Relaxed structures: Pm-3m TbHg(110) on P-3m1 Mg3Nb6O11(11-20)

4 cells of TbHg(110) on 1 of Mg3Nb6O11(11-20), with [001] along [0001]; the film is strained by +0.8% and +0.0% in the plane and −0.2% along its normal. The learned potential PET-MAD placed the film on the substrate, for up to three pairs of terminations. DFT then relaxed up to 6 Å on each side of the interface, with the rest of the substrate held and the rest of the film rigid, and the same atoms of each slab alone.

The strained slab of Pm-3m TbHg(110) alone (20 Hg and 20 Tb atoms), relaxed in r2SCAN+rVV10:
40
Lattice="7.4452 0 0 0 10.4464 0 0 0 24" pbc="T T F"
Tb 2.004 3.757 6.826
Tb 5.726 3.756 6.826
Tb 2.003 8.978 6.826
Tb 5.726 8.98 6.825
Hg 0.142 1.145 6.881
Hg 3.866 1.144 6.882
Hg 0.144 6.368 6.882
Hg 3.865 6.368 6.882
Tb 2.004 1.145 9.403
Tb 5.726 1.146 9.41
Hg 0.143 3.756 9.362
Hg 3.865 3.755 9.362
Tb 2.004 6.369 9.411
Tb 5.726 6.368 9.403
Hg 0.142 8.979 9.362
Hg 3.866 8.979 9.362
Hg 0.143 1.148 12.009
Hg 3.865 1.148 12.009
Tb 2.004 3.76 12.009
Tb 5.726 3.76 12.009
Hg 0.143 6.371 12.009
Hg 3.865 6.371 12.009
Tb 2.004 8.983 12.009
Tb 5.726 8.983 12.009
Tb 2.006 1.138 14.607
Tb 5.729 1.138 14.607
Hg 0.14 3.756 14.634
Hg 3.862 3.756 14.634
Tb 2.006 6.361 14.607
Tb 5.729 6.361 14.607
Hg 0.14 8.979 14.634
Hg 3.862 8.979 14.634
Hg 0.137 1.14 17.22
Hg 3.859 1.14 17.22
Tb 2 3.749 17.199
Tb 5.723 3.749 17.199
Hg 0.137 6.364 17.22
Hg 3.859 6.364 17.22
Tb 2 8.973 17.199
Tb 5.723 8.973 17.199

The interface (20 Hg, 24 Mg, 48 Nb, 88 O and 20 Tb atoms), relaxed in r2SCAN+rVV10:
200
Lattice="7.4452 0 0 0 10.4464 0 0 0 50.4" pbc="T T F"
O 3.36 2.787 7.005
O 1.519 9.88 7.037
O 5.851 6.064 7.227
Nb 2.561 0.895 7.433
Nb 4.476 4.547 7.437
O 1.063 1.83 8.416
O 6.064 3.672 8.439
Mg 0.649 8.715 8.405
Mg 7.358 5.335 8.521
O 1.22 6.824 8.534
O 3.892 0.141 8.597
Mg 6.628 1.854 8.683
O 6.133 8.717 8.656
Nb 2.539 3.366 8.836
Nb 5.04 6.979 8.75
O 1.142 4.41 9.846
Nb 2.537 6.091 9.756
Nb 4.819 4.478 10.047
O 3.629 7.898 9.969
Nb 2.508 0.838 10.144
O 6.176 6.076 10.064
O 1.285 9.654 10.144
O 6.153 0.839 10.217
O 3.724 2.655 10.245
Nb 4.882 9.645 10.152
O 1.466 6.941 11.521
O 1.283 1.658 11.583
Mg 0.563 3.521 11.594
O 6.056 3.477 11.581
O 3.673 5.275 11.584
Mg 6.956 7.014 11.65
O 6.172 8.821 11.6
Nb 2.594 8.85 11.578
Mg 0.002 10.436 11.597
Nb 4.865 1.597 11.656
Nb 2.581 0.807 12.994
O 6.161 0.816 13.009
O 1.284 9.631 13.009
Nb 4.864 9.64 12.994
O 3.723 2.612 13.105
O 3.723 7.835 13.105
O 1.284 4.408 13.2
Nb 4.864 4.416 13.215
Nb 2.581 6.03 13.215
O 6.161 6.039 13.2
O 3.723 0 14.613
O 1.393 1.741 14.613
Mg 6.878 1.741 14.613
Nb 2.581 3.61 14.613
O 6.161 3.592 14.613
Mg 0 5.223 14.613
Nb 4.864 6.837 14.613
O 1.284 6.854 14.613
Mg 0.567 8.705 14.613
O 6.053 8.705 14.613
O 1.284 4.408 16.025
Nb 4.864 4.416 16.01
Nb 2.581 6.03 16.01
O 6.161 6.039 16.025
O 3.723 2.612 16.12
O 3.723 7.835 16.12
Nb 2.581 0.807 16.231
O 6.161 0.816 16.216
O 1.284 9.631 16.216
Nb 4.864 9.64 16.231
Mg 0 0 17.628
O 1.284 1.631 17.628
Nb 4.864 1.614 17.628
Mg 0.567 3.482 17.628
O 6.053 3.482 17.628
O 3.723 5.223 17.628
O 1.393 6.964 17.628
Mg 6.878 6.964 17.628
Nb 2.581 8.833 17.628
O 6.161 8.815 17.628
Nb 2.581 0.807 19.026
O 6.161 0.816 19.041
O 1.284 9.631 19.041
Nb 4.864 9.64 19.026
O 3.723 2.612 19.136
O 3.723 7.835 19.136
O 1.284 4.408 19.231
Nb 4.864 4.416 19.246
Nb 2.581 6.03 19.246
O 6.161 6.039 19.231
O 3.723 0 20.644
O 1.393 1.741 20.644
Mg 6.878 1.741 20.644
Nb 2.581 3.61 20.644
O 6.161 3.592 20.644
Mg 0 5.223 20.644
Nb 4.864 6.837 20.644
O 1.284 6.854 20.644
Mg 0.567 8.705 20.644
O 6.053 8.705 20.644
Nb 4.864 4.416 22.041
Nb 2.581 6.03 22.041
O 1.284 4.408 22.056
O 6.161 6.039 22.056
O 6.161 0.816 22.247
O 3.723 2.612 22.152
O 3.723 7.835 22.152
O 1.284 9.631 22.247
Nb 2.581 0.807 22.262
Nb 4.864 9.64 22.262
Mg 0 0 23.659
O 1.284 1.631 23.659
Nb 4.864 1.614 23.659
Mg 0.567 3.482 23.659
O 6.053 3.482 23.659
O 3.723 5.223 23.659
O 1.393 6.964 23.659
Mg 6.878 6.964 23.659
Nb 2.581 8.833 23.659
O 6.161 8.815 23.659
Nb 2.581 0.807 25.057
O 6.161 0.816 25.072
O 1.284 9.631 25.072
Nb 4.864 9.64 25.057
O 3.723 2.612 25.167
O 3.723 7.835 25.167
O 1.284 4.408 25.262
Nb 4.864 4.416 25.277
Nb 2.581 6.03 25.277
O 6.161 6.039 25.262
Mg 6.896 1.739 26.636
Nb 2.582 3.621 26.644
O 1.29 6.888 26.649
O 1.416 1.708 26.731
O 6.169 3.595 26.733
Mg 0 5.266 26.669
Nb 4.894 6.837 26.671
Mg 0.562 8.729 26.708
O 6.044 8.706 26.689
O 3.64 10.421 26.674
O 1.275 4.454 28
Nb 4.863 4.463 28.148
Nb 2.615 6.047 28.076
O 3.753 7.835 28.148
O 6.172 0.79 28.224
O 3.573 2.677 28.18
O 6.184 6.09 28.18
Nb 4.812 9.657 28.281
Nb 2.513 0.75 28.425
O 1.171 9.522 28.497
Nb 4.778 1.695 29.447
Mg 0.414 3.425 29.377
O 3.722 5.262 29.616
Nb 2.523 8.509 29.597
O 1.168 1.626 29.726
Mg 7.327 0.045 29.798
O 5.976 3.495 29.84
O 5.983 8.909 29.834
Mg 6.705 7.068 29.926
O 1.037 7.473 30.815
O 1.412 4.16 30.882
O 5.968 1.012 30.974
Nb 2.344 5.812 30.956
Nb 4.45 9.974 31.009
O 3.515 7.934 31.387
Tb 2.07 2.146 31.71
Tb 5.649 2.975 32.05
Tb 1.587 8.329 32.811
Hg 7.162 5.596 33.103
Tb 4.998 7.662 33.069
Hg 6.984 0.011 33.207
Hg 3.592 4.964 33.271
Hg 3.548 0.256 33.514
Hg 7.383 2.852 34.786
Hg 3.376 2.724 35.285
Tb 1.648 5.412 35.526
Tb 1.466 0.279 35.643
Hg 7.114 7.923 35.577
Hg 3.388 8.155 35.638
Tb 5.37 0.283 35.73
Tb 5.396 5.164 35.703
Hg 3.454 0.166 38.23
Hg 7.177 0.166 38.23
Tb 1.593 2.777 38.23
Tb 5.316 2.777 38.23
Hg 3.454 5.389 38.23
Hg 7.177 5.389 38.23
Tb 1.593 8.001 38.23
Tb 5.316 8.001 38.23
Tb 1.596 0.156 40.827
Tb 5.318 0.156 40.827
Tb 1.596 5.379 40.827
Tb 5.318 5.379 40.827
Hg 3.452 2.773 40.855
Hg 7.174 2.773 40.855
Hg 3.452 7.997 40.855
Hg 7.174 7.997 40.855
Hg 3.449 0.158 43.441
Hg 7.171 0.158 43.441
Tb 1.59 2.767 43.419
Tb 5.312 2.767 43.419
Hg 3.449 5.381 43.441
Hg 7.171 5.381 43.441
Tb 1.59 7.99 43.419
Tb 5.312 7.99 43.419
